Relaxed structures from a DFT study of N2H4 adsorbed on Mo(110) precovered with 2.9 (CH3)3CN per nm²

They can include metastable forms and reference structures, such as a clean host or a free molecule. Learned potentials proposed many of the starting structures, and made any amorphous part.

A slab (C20H49Mo100N7), relaxed in rev-vdW-DF2 with the first 50 atoms held:
176
Lattice="13.6343 0 0 -4.5448 12.8545 0 0 0 25" pbc="T T F"
Mo 0 0 6
Mo 2.727 0 6
Mo 5.454 0 6
Mo 8.181 0 6
Mo 10.907 0 6
Mo -0.909 2.571 6
Mo 1.818 2.571 6
Mo 4.545 2.571 6
Mo 7.272 2.571 6
Mo 9.998 2.571 6
Mo -1.818 5.142 6
Mo 0.909 5.142 6
Mo 3.636 5.142 6
Mo 6.363 5.142 6
Mo 9.089 5.142 6
Mo -2.727 7.713 6
Mo 0 7.713 6
Mo 2.727 7.713 6
Mo 5.454 7.713 6
Mo 8.181 7.713 6
Mo -3.636 10.284 6
Mo -0.909 10.284 6
Mo 1.818 10.284 6
Mo 4.545 10.284 6
Mo 7.272 10.284 6
Mo 0.909 1.286 8.226
Mo 3.636 1.286 8.226
Mo 6.363 1.286 8.226
Mo 9.089 1.286 8.226
Mo 11.816 1.286 8.226
Mo 0 3.856 8.226
Mo 2.727 3.856 8.226
Mo 5.454 3.856 8.226
Mo 8.181 3.856 8.226
Mo 10.907 3.856 8.226
Mo -0.909 6.427 8.226
Mo 1.818 6.427 8.226
Mo 4.545 6.427 8.226
Mo 7.272 6.427 8.226
Mo 9.999 6.427 8.226
Mo -1.818 8.998 8.226
Mo 0.909 8.998 8.226
Mo 3.636 8.998 8.226
Mo 6.363 8.998 8.226
Mo 9.089 8.998 8.226
Mo -2.727 11.569 8.226
Mo 0 11.569 8.226
Mo 2.727 11.569 8.226
Mo 5.454 11.569 8.226
Mo 8.181 11.569 8.226
Mo 1.822 2.576 10.392
Mo 10.015 2.574 10.429
Mo 11.812 5.122 10.413
Mo 5.467 7.714 10.448
Mo -3.631 10.296 10.444
Mo 1.831 10.275 10.395
Mo 7.279 10.261 10.441
Mo 2.725 0.012 10.457
Mo 8.187 0.012 10.468
Mo 13.628 0.001 10.466
Mo 4.535 2.573 10.462
Mo 7.282 2.56 10.46
Mo 12.723 2.572 10.465
Mo 0.906 5.136 10.473
Mo 3.645 5.148 10.479
Mo 6.353 5.128 10.451
Mo 9.09 5.134 10.467
Mo -2.723 7.714 10.478
Mo -0.004 7.703 10.471
Mo 2.741 7.721 10.475
Mo 8.176 7.714 10.48
Mo -0.902 10.281 10.462
Mo 4.539 10.286 10.455
Mo 0.92 12.846 10.461
Mo 6.364 12.849 10.486
Mo 0.936 1.317 12.614
Mo 3.624 1.272 12.581
Mo 6.332 1.295 12.646
Mo 5.512 3.841 12.645
Mo 0.022 3.888 12.558
Mo 8.176 3.864 12.558
Mo 1.817 6.431 12.599
Mo 10.093 6.375 12.566
Mo -1.848 9.014 12.648
Mo 0.932 9.033 12.643
Mo 3.631 8.972 12.588
Mo 6.333 9.013 12.623
Mo -2.671 11.51 12.594
Mo 2.707 11.529 12.631
Mo 5.521 11.518 12.575
Mo 0.013 11.564 12.566
Mo 9.088 1.247 12.665
Mo 11.772 1.297 12.66
Mo 2.731 3.811 12.652
Mo 10.93 3.835 12.686
Mo -0.898 6.447 12.665
Mo 4.536 6.399 12.668
Mo 7.298 6.443 12.674
Mo 9.086 9.014 12.675
Mo 8.218 11.599 12.659
N 7.675 0.276 13.935
N 13.223 0.389 13.943
N -0.437 8.076 13.946
N 4.102 4.747 13.951
N 7.693 8.071 13.959
N 10.866 3.82 14.978
H 9.058 4.661 15.009
H 10.796 2.809 15.164
H -3.363 11.51 15.165
H 11.781 4.149 15.304
H 6.379 9.959 15.338
H 5.044 11.894 15.325
C 7.708 0.126 15.42
H 2.011 0.222 15.382
C 13.464 0.356 15.42
H 0.617 2.392 15.365
C 4.052 4.675 15.447
C -0.399 8.076 15.439
H 8.945 9.956 15.436
H 3.609 10.841 15.444
H 2.645 3.024 15.505
H 1.441 6.955 15.508
C 7.656 8.202 15.452
H 5.477 8.449 15.529
H 1.337 11.806 15.526
H 5.079 2.763 15.557
H 6.174 4.167 15.576
H 1.867 4.628 15.552
H 7.053 6.106 15.581
H -2.259 6.924 15.584
H 1.688 8.72 15.558
H -1.979 9.574 15.597
H -0.336 10.246 15.615
H 5.612 0.701 15.671
H 9.323 1.534 15.707
H 7.699 2.282 15.727
N 9.852 4.574 15.668
H -0.765 5.954 15.661
H 5.155 6.507 15.739
H 3.403 6.742 15.662
H 9.8 8.414 15.682
H 7.606 11.499 15.729
C -3.397 12.474 15.71
C 6.389 8.978 15.838
C 4.051 11.788 15.797
H 11.361 0.221 15.918
C 5.204 3.788 15.938
C 2.734 4.047 15.907
C 1.043 7.899 15.913
C 8.887 8.975 15.929
C 8.28 1.404 16.046
C -0.052 1.779 15.986
H 12.598 2.265 16.017
C 4.194 6.077 16.034
C -1.232 6.905 15.974
C -0.955 9.406 15.964
C 1.745 12.735 15.954
H 8.708 6.438 16.146
C 7.682 6.825 16.126
C 7.744 12.517 16.113
H 9.53 4.05 16.491
H -3.286 12.256 16.785
H 6.35 9.142 16.928
H 4.193 11.727 16.889
H 0.342 1.75 17.015
H 5.226 3.756 17.04
H 2.697 3.993 17.008
H 1.094 7.851 17.014
H 8.856 9.13 17.02
H 8.273 1.341 17.146
H 4.148 6.051 17.135
H -1.274 6.924 17.076
H -0.972 9.408 17.066
H 1.757 12.645 17.052
H 7.316 6.894 17.164
H 7.905 12.464 17.202

A slab (C20H49Mo100N7), relaxed in rev-vdW-DF2 with the first 50 atoms held:
176
Lattice="13.6343 0 0 -4.5448 12.8545 0 0 0 25" pbc="T T F"
Mo 0 0 6
Mo 2.727 0 6
Mo 5.454 0 6
Mo 8.181 0 6
Mo 10.907 0 6
Mo -0.909 2.571 6
Mo 1.818 2.571 6
Mo 4.545 2.571 6
Mo 7.272 2.571 6
Mo 9.998 2.571 6
Mo -1.818 5.142 6
Mo 0.909 5.142 6
Mo 3.636 5.142 6
Mo 6.363 5.142 6
Mo 9.089 5.142 6
Mo -2.727 7.713 6
Mo 0 7.713 6
Mo 2.727 7.713 6
Mo 5.454 7.713 6
Mo 8.181 7.713 6
Mo -3.636 10.284 6
Mo -0.909 10.284 6
Mo 1.818 10.284 6
Mo 4.545 10.284 6
Mo 7.272 10.284 6
Mo 0.909 1.286 8.226
Mo 3.636 1.286 8.226
Mo 6.363 1.286 8.226
Mo 9.089 1.286 8.226
Mo 11.816 1.286 8.226
Mo 0 3.856 8.226
Mo 2.727 3.856 8.226
Mo 5.454 3.856 8.226
Mo 8.181 3.856 8.226
Mo 10.907 3.856 8.226
Mo -0.909 6.427 8.226
Mo 1.818 6.427 8.226
Mo 4.545 6.427 8.226
Mo 7.272 6.427 8.226
Mo 9.999 6.427 8.226
Mo -1.818 8.998 8.226
Mo 0.909 8.998 8.226
Mo 3.636 8.998 8.226
Mo 6.363 8.998 8.226
Mo 9.089 8.998 8.226
Mo -2.727 11.569 8.226
Mo 0 11.569 8.226
Mo 2.727 11.569 8.226
Mo 5.454 11.569 8.226
Mo 8.181 11.569 8.226
Mo 1.847 2.581 10.442
Mo 10.015 2.577 10.422
Mo 6.35 5.138 10.406
Mo 11.797 5.131 10.418
Mo -3.637 10.3 10.442
Mo 1.824 10.277 10.389
Mo 7.28 10.267 10.428
Mo -1.818 12.852 10.446
Mo 0.002 0.007 10.464
Mo 8.175 0.021 10.469
Mo 10.909 -0.001 10.484
Mo -0.898 2.564 10.461
Mo 4.543 2.565 10.487
Mo 7.269 2.578 10.481
Mo 0.896 5.145 10.456
Mo 3.643 5.137 10.47
Mo 9.078 5.146 10.46
Mo -2.728 7.713 10.484
Mo -0.003 7.703 10.458
Mo 2.728 7.711 10.477
Mo 5.447 7.699 10.463
Mo 8.192 7.707 10.464
Mo -0.902 10.283 10.468
Mo 4.538 10.293 10.462
Mo 0.905 12.852 10.481
Mo 6.391 9.074 12.515
Mo 0.902 1.269 12.63
Mo -0.022 3.834 12.558
Mo 10.905 3.846 12.555
Mo 2.66 3.876 12.632
Mo 8.162 3.855 12.563
Mo -0.928 6.434 12.636
Mo 1.789 6.38 12.618
Mo 4.636 6.419 12.645
Mo 10.045 6.394 12.644
Mo -1.876 9.047 12.606
Mo 0.939 8.999 12.646
Mo 3.576 9.06 12.649
Mo -2.663 11.544 12.595
Mo 2.696 11.532 12.644
Mo 5.512 11.533 12.595
Mo 0.016 11.569 12.585
Mo 3.644 1.305 12.683
Mo 6.412 1.26 12.683
Mo 9.126 1.277 12.657
Mo 11.776 1.301 12.67
Mo 5.449 3.868 12.677
Mo 7.282 6.418 12.652
Mo 9.097 8.99 12.696
Mo 8.198 11.562 12.659
N 7.819 0.224 13.95
N 13.176 0.304 13.951
N 4.011 2.974 13.969
N 0.424 7.431 13.954
N 8.637 7.354 13.972
N 4.21 7.036 14.791
N 4.148 8.483 14.795
H 3.245 6.702 14.928
H -1.913 8.145 14.942
H 5.114 8.838 14.886
H 5.237 11.689 15.086
H -2.715 12.54 15.164
H -0.814 9.522 15.307
C 8.025 0.103 15.426
C 13.36 0.238 15.431
H 4.165 0.788 15.444
H 0.692 2.194 15.45
H -1.019 5.682 15.448
C 0.118 7.551 15.412
H 9.7 1.507 15.453
C 4.015 2.974 15.463
H 1.999 3.804 15.514
H 6.871 6.034 15.497
H 10.602 6.363 15.494
C 8.632 7.301 15.467
H 3.719 10.827 15.467
H -3.815 11.173 15.458
H 6.181 2.75 15.568
H 5.621 4.42 15.628
H 9.254 5.216 15.614
H 4.807 6.679 15.551
C -1.081 8.489 15.591
H 3.589 8.822 15.591
H 9.988 9.001 15.664
H 1.594 9.113 15.712
H 7.393 11.465 15.663
C 4.323 11.711 15.711
H 1.588 11.92 15.707
C -3.599 12.213 15.741
H 2.558 1.426 15.828
H 12.595 2.238 15.807
H 8.131 2.258 15.772
H 3.278 4.998 15.827
H 6.553 7.784 15.796
H 8.265 9.416 15.753
H 11.253 0.234 15.938
H 0.686 5.507 15.892
C 9.606 6.21 15.933
C 8.732 1.357 15.961
C 3.629 1.585 15.982
C -0.115 1.663 15.977
C 5.394 3.398 15.973
C 2.972 3.96 16.005
C -0.19 6.164 15.993
C 7.239 6.945 15.996
C 9.016 8.665 16.045
H 6.065 0.808 16.05
C 7.592 12.459 16.094
C 2.141 12.769 16.143
C 1.278 8.175 16.201
H 2.123 7.474 16.289
H -1.451 8.493 16.629
H 4.636 11.668 16.767
H -3.34 12.238 16.813
H 8.911 1.272 17.045
H 9.704 6.219 17.031
H 3.838 1.49 17.061
H 0.107 1.65 17.057
H 5.438 3.375 17.075
H 2.844 3.825 17.092
H -0.462 6.236 17.059
H 7.271 6.774 17.085
H 9.065 8.627 17.146
H 0.954 8.411 17.226
H 7.758 12.349 17.178
H 2.306 12.577 17.216

A slab (C20H49Mo100N7), relaxed in rev-vdW-DF2 with the first 50 atoms held:
176
Lattice="13.6343 0 0 -4.5448 12.8545 0 0 0 25" pbc="T T F"
Mo 0 0 6
Mo 2.727 0 6
Mo 5.454 0 6
Mo 8.181 0 6
Mo 10.907 0 6
Mo -0.909 2.571 6
Mo 1.818 2.571 6
Mo 4.545 2.571 6
Mo 7.272 2.571 6
Mo 9.998 2.571 6
Mo -1.818 5.142 6
Mo 0.909 5.142 6
Mo 3.636 5.142 6
Mo 6.363 5.142 6
Mo 9.089 5.142 6
Mo -2.727 7.713 6
Mo 0 7.713 6
Mo 2.727 7.713 6
Mo 5.454 7.713 6
Mo 8.181 7.713 6
Mo -3.636 10.284 6
Mo -0.909 10.284 6
Mo 1.818 10.284 6
Mo 4.545 10.284 6
Mo 7.272 10.284 6
Mo 0.909 1.286 8.226
Mo 3.636 1.286 8.226
Mo 6.363 1.286 8.226
Mo 9.089 1.286 8.226
Mo 11.816 1.286 8.226
Mo 0 3.856 8.226
Mo 2.727 3.856 8.226
Mo 5.454 3.856 8.226
Mo 8.181 3.856 8.226
Mo 10.907 3.856 8.226
Mo -0.909 6.427 8.226
Mo 1.818 6.427 8.226
Mo 4.545 6.427 8.226
Mo 7.272 6.427 8.226
Mo 9.999 6.427 8.226
Mo -1.818 8.998 8.226
Mo 0.909 8.998 8.226
Mo 3.636 8.998 8.226
Mo 6.363 8.998 8.226
Mo 9.089 8.998 8.226
Mo -2.727 11.569 8.226
Mo 0 11.569 8.226
Mo 2.727 11.569 8.226
Mo 5.454 11.569 8.226
Mo 8.181 11.569 8.226
Mo 1.848 2.581 10.442
Mo 10.016 2.577 10.421
Mo 6.35 5.138 10.405
Mo 11.797 5.131 10.419
Mo -3.637 10.3 10.442
Mo 1.824 10.276 10.389
Mo 7.281 10.266 10.428
Mo -1.818 12.852 10.445
Mo 0.003 0.007 10.464
Mo 8.176 0.02 10.469
Mo 10.91 -0.001 10.484
Mo -0.897 2.564 10.461
Mo 4.543 2.564 10.487
Mo 7.27 2.578 10.482
Mo 0.897 5.145 10.456
Mo 3.643 5.137 10.47
Mo 9.078 5.146 10.46
Mo -2.728 7.713 10.484
Mo -0.003 7.703 10.458
Mo 2.729 7.711 10.477
Mo 5.447 7.699 10.463
Mo 8.193 7.707 10.464
Mo -0.902 10.283 10.468
Mo 4.538 10.293 10.462
Mo 0.906 12.852 10.482
Mo 6.391 9.074 12.516
Mo 0.903 1.271 12.628
Mo -0.021 3.834 12.558
Mo 10.906 3.846 12.555
Mo 2.662 3.874 12.634
Mo 8.164 3.855 12.563
Mo -0.928 6.434 12.636
Mo 1.79 6.378 12.618
Mo 4.636 6.418 12.645
Mo 10.046 6.394 12.644
Mo -1.877 9.047 12.605
Mo 0.939 8.997 12.648
Mo 3.575 9.059 12.649
Mo -2.662 11.544 12.595
Mo 2.696 11.532 12.644
Mo 5.513 11.532 12.595
Mo 0.016 11.568 12.586
Mo 3.646 1.304 12.682
Mo 6.414 1.259 12.685
Mo 9.127 1.277 12.657
Mo 11.777 1.301 12.671
Mo 5.45 3.868 12.676
Mo 7.282 6.418 12.652
Mo 9.097 8.991 12.696
Mo 8.198 11.562 12.66
N 7.823 0.223 13.952
N 13.18 0.303 13.951
N 4.017 2.972 13.968
N 0.427 7.427 13.955
N 8.636 7.354 13.972
N 4.211 7.033 14.79
N 4.146 8.479 14.795
H 3.248 6.695 14.929
H -1.91 8.134 14.949
H 5.111 8.836 14.886
H 5.266 11.707 15.065
H -2.703 12.532 15.148
H -0.812 9.51 15.317
C 8.041 0.096 15.425
C 13.376 0.24 15.429
H 4.184 0.778 15.435
H 9.707 1.509 15.449
H 0.718 2.192 15.433
H -1.018 5.673 15.445
C 0.122 7.539 15.414
H 3.76 10.822 15.444
H -3.809 11.17 15.45
H 6.198 2.716 15.54
C 4.036 2.963 15.462
H 2.026 3.808 15.539
H 6.865 6.043 15.5
H 10.596 6.352 15.493
H 4.811 6.677 15.55
C 8.631 7.301 15.467
H 5.658 4.392 15.617
H 9.242 5.213 15.614
C -1.078 8.476 15.598
H 3.586 8.817 15.591
H 9.996 8.995 15.661
H 1.598 9.101 15.72
H 7.404 11.474 15.68
C 4.354 11.711 15.694
H 1.614 11.895 15.712
C -3.585 12.209 15.731
H 2.577 1.415 15.821
H 8.136 2.25 15.784
H 12.625 2.245 15.809
H 3.318 4.989 15.845
H 6.556 7.795 15.795
H 8.275 9.418 15.753
H 0.689 5.492 15.879
C 9.6 6.205 15.933
H 11.274 0.247 15.955
C 8.743 1.351 15.963
C 3.648 1.573 15.976
C -0.085 1.666 15.97
C 5.423 3.371 15.959
C 3.005 3.954 16.02
C -0.186 6.15 15.988
C 7.238 6.954 15.998
C 9.023 8.664 16.044
H 6.082 0.777 16.083
C 7.611 12.469 16.105
C 1.283 8.161 16.205
C 2.166 12.742 16.154
H 2.127 7.459 16.29
H -1.445 8.476 16.637
H 4.675 11.661 16.747
H -3.318 12.233 16.801
H 8.93 1.26 17.045
H 0.148 1.655 17.048
H 9.699 6.214 17.031
H 3.856 1.474 17.055
H 5.48 3.34 17.06
H 2.888 3.813 17.108
H -0.452 6.216 17.056
H 7.268 6.786 17.087
H 9.073 8.626 17.146
H 0.959 8.392 17.231
H 7.787 12.363 17.188
H 2.345 12.535 17.222

A slab (C20H49Mo100N7), relaxed in rev-vdW-DF2 with the first 50 atoms held:
176
Lattice="13.6343 0 0 -4.5448 12.8545 0 0 0 25" pbc="T T F"
Mo 0 0 6
Mo 2.727 0 6
Mo 5.454 0 6
Mo 8.181 0 6
Mo 10.907 0 6
Mo -0.909 2.571 6
Mo 1.818 2.571 6
Mo 4.545 2.571 6
Mo 7.272 2.571 6
Mo 9.998 2.571 6
Mo -1.818 5.142 6
Mo 0.909 5.142 6
Mo 3.636 5.142 6
Mo 6.363 5.142 6
Mo 9.089 5.142 6
Mo -2.727 7.713 6
Mo 0 7.713 6
Mo 2.727 7.713 6
Mo 5.454 7.713 6
Mo 8.181 7.713 6
Mo -3.636 10.284 6
Mo -0.909 10.284 6
Mo 1.818 10.284 6
Mo 4.545 10.284 6
Mo 7.272 10.284 6
Mo 0.909 1.286 8.226
Mo 3.636 1.286 8.226
Mo 6.363 1.286 8.226
Mo 9.089 1.286 8.226
Mo 11.816 1.286 8.226
Mo 0 3.856 8.226
Mo 2.727 3.856 8.226
Mo 5.454 3.856 8.226
Mo 8.181 3.856 8.226
Mo 10.907 3.856 8.226
Mo -0.909 6.427 8.226
Mo 1.818 6.427 8.226
Mo 4.545 6.427 8.226
Mo 7.272 6.427 8.226
Mo 9.999 6.427 8.226
Mo -1.818 8.998 8.226
Mo 0.909 8.998 8.226
Mo 3.636 8.998 8.226
Mo 6.363 8.998 8.226
Mo 9.089 8.998 8.226
Mo -2.727 11.569 8.226
Mo 0 11.569 8.226
Mo 2.727 11.569 8.226
Mo 5.454 11.569 8.226
Mo 8.181 11.569 8.226
Mo 1.827 2.563 10.382
Mo 10.018 2.574 10.431
Mo -1.814 5.128 10.421
Mo 6.356 5.121 10.446
Mo 5.483 7.712 10.438
Mo -3.633 10.295 10.439
Mo 1.831 10.268 10.398
Mo 7.278 10.262 10.438
Mo 2.726 0.007 10.459
Mo 8.186 0.012 10.47
Mo -0.91 2.573 10.47
Mo 4.536 2.568 10.456
Mo 7.278 2.565 10.463
Mo 0.911 5.141 10.482
Mo 9.097 5.133 10.469
Mo 3.638 5.157 10.469
Mo -2.72 7.713 10.481
Mo 0.001 7.704 10.483
Mo 2.739 7.713 10.484
Mo 8.18 7.711 10.48
Mo -0.901 10.281 10.46
Mo 4.537 10.284 10.457
Mo 0.921 12.843 10.46
Mo 6.364 12.85 10.486
Mo 9.081 12.853 10.462
Mo 0.021 3.887 12.549
Mo 0.95 1.309 12.608
Mo 3.626 1.286 12.597
Mo 6.339 1.301 12.646
Mo 2.733 3.79 12.615
Mo 5.537 3.816 12.618
Mo 8.187 3.857 12.563
Mo 4.583 6.399 12.642
Mo 10.097 6.366 12.566
Mo -1.862 9.027 12.639
Mo 0.941 9.011 12.65
Mo 3.627 8.985 12.577
Mo 6.342 9.013 12.613
Mo -2.678 11.504 12.596
Mo 2.708 11.54 12.639
Mo 5.522 11.516 12.58
Mo 0.019 11.572 12.553
Mo 8.208 11.581 12.647
Mo 9.094 1.248 12.664
Mo 11.786 1.29 12.661
Mo 10.933 3.842 12.697
Mo 1.882 6.383 12.7
Mo 7.272 6.431 12.69
Mo -0.856 6.464 12.686
Mo 9.079 8.992 12.68
N 7.67 0.295 13.94
N 13.256 0.353 13.927
N 3.296 5.32 13.945
N -0.478 8.144 13.954
N 7.68 8.052 13.967
N 10.957 3.834 14.997
H 5.393 4.133 15.138
H 9.105 4.561 15.077
H -3.537 11.303 15.106
H 10.944 2.829 15.223
H 4.019 2.994 15.334
H 11.866 4.22 15.274
C 7.678 0.192 15.429
C 13.502 0.283 15.401
C 3.455 5.11 15.421
C -0.469 8.239 15.445
H 5.42 8.504 15.402
H 6.42 9.962 15.425
H 4.979 11.897 15.418
H -2.53 12.758 15.352
H 1.08 2.07 15.451
H 1.666 3.895 15.521
H 6.899 6.04 15.49
H 1.559 7.502 15.525
C 7.581 8.128 15.461
H -2.238 9.513 15.482
H -0.701 10.404 15.524
H 3.506 10.895 15.494
H 1.233 11.984 15.533
H 5.622 0.898 15.645
H 1.443 9.269 15.6
H 8.892 9.849 15.608
H 9.327 1.576 15.66
H 7.718 2.351 15.703
C 4.435 3.955 15.676
N 9.933 4.569 15.695
H -0.613 6.089 15.721
H 5.03 6.553 15.66
H -2.191 6.91 15.669
H 7.458 11.593 15.704
C -3.454 12.249 15.672
H -0.64 2.375 15.786
H 3.418 7.257 15.844
H 9.719 8.275 15.769
C 6.333 8.942 15.828
C 6.241 0.038 15.949
H 11.394 0.391 15.903
C 0.973 8.331 15.94
C -1.217 9.502 15.888
C 3.966 11.831 15.853
C 8.29 1.467 16.023
C 0.188 1.672 15.956
C 2.106 4.752 16.049
H 1.398 5.585 15.978
C -1.156 6.998 16.031
C 8.81 8.837 16.025
H 8.553 6.305 16.095
C 4.029 6.373 16.061
C 7.538 6.72 16.074
C 7.711 12.587 16.096
H 9.688 4.079 16.565
H 4.678 3.876 16.749
H -3.361 11.995 16.741
H 6.217 9.007 16.923
H 0.39 1.62 17.038
H 1.022 8.287 17.041
H -1.276 9.546 16.988
H 4.063 11.778 16.951
H 1.692 12.823 17.049
H 8.302 1.419 17.125
H 2.233 4.491 17.112
H 7.157 6.759 17.107
H -1.171 7.038 17.132
H 8.746 8.916 17.124
H 4.108 6.257 17.155
H 7.866 12.511 17.184
